Relaxed structures: Ge/In0.4375Ga0.5625P on Zn0.5625Cd0.4375S(110)

Each layer is strained to the substrate's lattice, and an alloy is one quasirandom cell.

Bulk Ge, strained in its (110) plane (Ge), relaxed in r2SCAN+rVV10:
{"group": "Imma", "cell": {"a": 3.95, "b": 4.016, "c": 5.586}, "sites": [["Ge", "4e", 0, 0.25, 0.8761]]}

Bulk In0.4375Ga0.5625P, strained in its (110) plane (9 Ga, 7 In and 16 P atoms), relaxed in r2SCAN+rVV10:
32
Lattice="7.8998 0 0 0 11.172 0 0 0 8.0067" pbc="T T T"
P 2.068 4.156 0.89
P 5.924 9.647 0.893
In 3.989 0.06 0.963
In 7.86 0.06 0.967
P 5.84 4.049 1.004
Ga 3.99 5.516 0.963
In 7.868 5.545 0.963
P 1.975 9.767 1.008
P 3.953 6.769 3.006
P 4.055 1.394 3.107
P 7.791 1.418 3.097
In 1.988 2.829 3.051
Ga 5.908 2.815 3.057
P 0.002 6.86 3.114
In 2.001 8.359 3.069
In 5.903 8.358 3.06
Ga 3.982 0.067 5.039
Ga 7.861 0.073 5.041
P 5.923 4.181 5.009
Ga 3.983 5.539 5.032
Ga 7.863 5.544 5.039
P 1.982 9.979 5.009
P 1.972 4.291 5.113
P 5.909 9.858 5.117
P 0 1.529 6.913
P 3.951 1.505 6.896
P 7.796 6.978 6.89
In 1.998 8.363 6.949
Ga 1.992 2.834 6.951
Ga 5.91 2.825 6.96
P 4.057 6.885 6.989
Ga 5.904 8.353 6.951

A superlattice of the two layers (18 Ga, 64 Ge, 14 In and 32 P atoms), relaxed in r2SCAN:
128
Lattice="7.8998 0 0 0 11.172 0 0 0 32.0777" pbc="T T T"
Ge 1.972 4.235 0.925
Ge 5.924 4.202 0.924
Ge 3.966 5.641 0.933
Ge 5.922 9.815 0.923
Ge 3.969 0.102 0.975
Ge 7.877 0.101 0.967
Ge 7.879 5.64 0.962
Ge 1.974 9.9 1.024
Ge 3.951 7.102 2.924
Ge 7.897 7.105 2.937
Ge 3.957 1.53 2.961
Ge 7.89 1.53 2.957
Ge 1.975 2.938 2.982
Ge 5.922 2.943 3.001
Ge 1.975 8.521 3.011
Ge 5.923 8.522 2.981
Ge 0.002 0.129 4.962
Ge 3.948 0.129 4.962
Ge 1.975 4.312 4.992
Ge 5.925 4.326 5.002
Ge 0.004 5.727 4.957
Ge 3.946 5.728 4.956
Ge 1.976 9.886 5.021
Ge 5.924 9.892 4.995
Ge 0.001 1.523 6.971
Ge 3.952 1.523 6.966
Ge 1.977 2.933 7
Ge 5.926 2.935 7.007
Ge 0.002 7.106 6.971
Ge 3.951 7.102 6.982
Ge 1.977 8.513 7.027
Ge 5.925 8.513 7.004
Ge 0.001 0.141 8.983
Ge 3.954 0.142 8.973
Ge 1.976 4.312 9.014
Ge 5.929 4.309 9.029
Ge 0.001 5.722 8.978
Ge 3.954 5.722 9.003
Ge 1.978 9.907 9.024
Ge 5.927 9.903 9.009
Ge 0.003 1.506 11.001
Ge 3.953 1.523 10.976
Ge 1.974 2.924 11.023
Ge 5.932 2.925 11.049
Ge 0.003 7.115 10.975
Ge 3.954 7.12 11.01
Ge 1.976 8.525 11.033
Ge 5.931 8.527 11.025
Ge 0.006 0.141 13.022
Ge 3.952 0.146 12.974
Ge 1.98 4.339 13.015
Ge 0.004 5.738 12.975
Ge 3.952 5.741 13.022
Ge 5.919 9.907 13.045
Ge 5.926 4.341 13.052
Ge 1.989 9.897 13.057
Ge 0.004 1.532 15.017
Ge 3.953 1.497 14.978
Ge 1.996 2.908 14.99
Ge 5.91 2.907 15.044
Ge 7.898 7.067 14.996
Ge 2.004 8.421 15.021
Ge 5.904 8.425 15
Ge 3.962 6.973 15.125
P 2.064 4.089 17.01
P 1.975 9.614 17.021
P 5.926 9.579 17.022
P 5.84 4.01 17.138
Ga 3.974 5.47 17.093
In 7.877 5.513 17.06
In 3.968 11.142 17.052
In 7.882 11.143 17.063
In 1.983 2.691 19.142
Ga 5.906 2.675 19.148
In 1.996 8.225 19.125
P 4.048 1.258 19.223
P 7.793 1.282 19.219
P 3.949 6.649 19.157
In 5.904 8.223 19.162
P 0.002 6.733 19.259
P 5.921 4.046 21.103
P 1.979 9.853 21.068
P 1.971 4.154 21.208
Ga 3.98 5.404 21.159
Ga 7.862 5.407 21.171
P 5.907 9.735 21.211
Ga 3.978 11.114 21.158
Ga 7.86 11.12 21.16
P 3.947 1.372 23.019
P 7.898 1.396 23.031
Ga 1.988 2.703 23.049
P 7.794 6.849 23.014
In 1.995 8.238 23.014
Ga 5.904 8.229 23.042
Ga 5.909 2.692 23.052
P 4.055 6.764 23.095
P 2.066 4.033 24.987
P 5.921 9.521 24.993
P 5.839 3.926 25.091
Ga 3.988 5.389 25.061
In 7.868 5.425 25.1
P 1.972 9.632 25.089
In 3.984 11.103 25.099
In 7.86 11.102 25.092
In 1.988 2.706 27.142
Ga 5.906 2.694 27.134
P 3.952 6.633 27.1
In 5.9 8.225 27.15
P 4.056 1.273 27.243
P 7.79 1.303 27.216
In 2.003 8.224 27.151
P 0.001 6.73 27.261
P 5.923 4.036 29.084
Ga 3.981 5.398 29.119
P 1.979 9.857 29.07
Ga 7.863 11.108 29.145
P 1.974 4.139 29.219
Ga 7.865 5.397 29.183
P 5.917 9.731 29.191
Ga 3.982 11.107 29.177
P 4.043 6.867 30.993
P 7.801 6.865 31.038
P 3.95 1.371 31.067
P 7.897 1.364 31.052
Ga 1.972 2.72 31.096
Ga 5.925 2.719 31.053
In 1.972 8.326 31.072
Ga 5.922 8.305 31.078
